Relaxed structures: Immm Na2PtO2(001) on Fd-3m Ge(110)

3 cells of Na2PtO2(001) on 2 of Ge(110), with [110] along [001]; the film is strained by +4.2% and +1.8% in the plane and −2.2% along its normal. The learned potential PET-MAD placed the film on the substrate, for up to three pairs of terminations. DFT then relaxed up to 6 Å on each side of the interface, with the rest of the substrate held and the rest of the film rigid, and the same atoms of each slab alone.

The interface (44 Ge, 4 H, 24 Na, 24 O and 12 Pt atoms), relaxed in r2SCAN+rVV10:
108
Lattice="0 5.658 0 -8.0016 0 0 0 0 56" pbc="T T F"
H -7.991 1.942 7.615
H -3.99 1.942 7.615
H -6 5.136 7.612
H -1.999 5.136 7.612
Ge -7.998 2.852 8.857
Ge -3.997 2.852 8.857
Ge -5.997 4.229 8.857
Ge -1.997 4.229 8.857
Ge -5.998 0.001 10.829
Ge -1.997 0.001 10.829
Ge -7.998 1.418 10.828
Ge -3.997 1.418 10.828
Ge -8 2.829 12.831
Ge -3.999 2.829 12.831
Ge -5.999 4.246 12.831
Ge -1.998 4.246 12.831
Ge -6.001 0 14.831
Ge -2 0 14.831
Ge -4.001 1.415 14.831
Ge 0 1.415 14.831
Ge -4.001 2.829 16.832
Ge 0 2.829 16.832
Ge -6.001 4.244 16.832
Ge -2 4.244 16.832
Ge -6.001 0 18.832
Ge -2 0 18.832
Ge -4.001 1.415 18.832
Ge 0 1.415 18.832
Ge -4.001 2.829 20.833
Ge 0 2.829 20.833
Ge -6.001 4.244 20.833
Ge -2 4.244 20.833
Ge -6.001 0 22.833
Ge -2 0 22.833
Ge -4.001 1.415 22.833
Ge 0 1.415 22.833
Ge -3.997 2.823 24.835
Ge -0.002 2.821 24.849
Ge -6.001 4.247 24.848
Ge -2.006 4.246 24.836
Ge -5.949 0.057 26.854
Ge -0.051 1.342 26.853
Ge -3.975 1.51 26.902
Ge -2.033 5.558 26.902
Ge -0.142 3.146 28.5
Ge -5.849 3.904 28.499
Ge -3.851 2.609 29.126
Ge -2.144 4.44 29.114
Na -3.011 0.662 31.376
Na -5.684 2.501 31.519
Na -0.346 4.469 31.531
O -6.994 0.649 31.973
O -1.646 2.535 31.974
O -4.337 4.428 31.974
Pt -0.364 1.542 33.197
Pt -3.032 3.424 33.185
Pt -5.702 5.304 33.197
O -7.071 0.54 34.466
O -1.736 2.433 34.46
O -4.403 4.307 34.46
Na -3.063 0.545 34.764
Na -5.732 2.428 34.79
Na -0.396 4.317 34.792
Na -0.401 1.487 36.145
Na -3.066 3.373 36.141
Na -5.731 5.258 36.145
O -4.397 1.485 36.485
O -7.065 3.372 36.486
O -1.732 5.258 36.485
Pt -3.066 0.541 37.759
Pt -5.733 2.427 37.759
Pt -0.398 4.313 37.759
O -4.399 1.482 39.042
O -7.067 3.368 39.042
O -1.732 5.254 39.042
Na -0.4 1.483 39.371
Na -3.067 3.369 39.371
Na -5.734 5.255 39.371
Na -3.067 0.54 40.718
Na -5.734 2.426 40.718
Na -0.4 4.312 40.718
O -7.067 0.539 41.048
O -1.733 2.425 41.048
O -4.4 4.311 41.048
Pt -0.398 1.484 42.332
Pt -3.066 3.37 42.332
Pt -5.733 5.256 42.332
O -7.067 0.539 43.615
O -1.732 2.425 43.615
O -4.399 4.311 43.615
Na -3.065 0.539 43.981
Na -5.732 2.425 43.981
Na -0.398 4.311 43.981
Na -0.401 1.484 45.278
Na -3.068 3.37 45.278
Na -5.736 5.256 45.278
O -4.399 1.481 45.689
O -7.066 3.367 45.689
O -1.732 5.253 45.689
Pt -3.057 0.551 46.975
Pt -5.724 2.437 46.975
Pt -0.39 4.323 46.975
O -4.378 1.508 48.229
O -7.045 3.394 48.229
O -1.711 5.28 48.229
Na -0.385 1.513 48.394
Na -3.052 3.399 48.394
Na -5.719 5.285 48.394

The strained slab of Immm Na2PtO2(001) alone (24 Na, 24 O and 12 Pt atoms), relaxed in r2SCAN+rVV10:
60
Lattice="0 5.658 0 -8.0016 0 0 0 0 30.24" pbc="T T F"
Na -3.018 0.606 6.787
Na -5.685 2.492 6.787
Na -0.35 4.378 6.788
O -7.011 0.607 6.936
O -1.677 2.493 6.936
O -4.344 4.379 6.936
Pt -0.371 1.511 8.199
Pt -3.038 3.397 8.199
Pt -5.705 5.283 8.199
O -7.068 0.526 9.488
O -1.734 2.412 9.487
O -4.401 4.299 9.487
Na -3.066 0.528 9.885
Na -5.733 2.414 9.886
Na -0.399 4.301 9.886
Na -0.399 1.471 11.18
Na -3.066 3.357 11.179
Na -5.732 5.242 11.18
O -4.4 1.471 11.556
O -7.067 3.357 11.556
O -1.733 5.243 11.556
Pt -3.069 0.525 12.831
Pt -5.736 2.411 12.831
Pt -0.402 4.297 12.831
O -4.403 1.466 14.114
O -7.07 3.352 14.114
O -1.735 5.238 14.114
Na -0.403 1.467 14.444
Na -3.07 3.353 14.444
Na -5.737 5.239 14.444
Na -3.07 0.523 15.791
Na -5.737 2.409 15.791
Na -0.403 4.295 15.791
O -7.07 0.522 16.12
O -1.736 2.408 16.12
O -4.403 4.294 16.12
Pt -0.402 1.468 17.404
Pt -3.069 3.354 17.404
Pt -5.736 5.24 17.404
O -7.07 0.523 18.687
O -1.735 2.409 18.687
O -4.403 4.295 18.687
Na -3.068 0.522 19.054
Na -5.735 2.408 19.054
Na -0.401 4.294 19.054
Na -0.405 1.467 20.35
Na -3.072 3.353 20.35
Na -5.739 5.239 20.35
O -4.402 1.464 20.761
O -7.07 3.35 20.761
O -1.735 5.237 20.761
Pt -3.06 0.534 22.047
Pt -5.727 2.42 22.047
Pt -0.393 4.306 22.047
O -4.381 1.492 23.301
O -7.049 3.378 23.301
O -1.714 5.264 23.301
Na -0.388 1.496 23.466
Na -3.055 3.382 23.466
Na -5.723 5.268 23.466
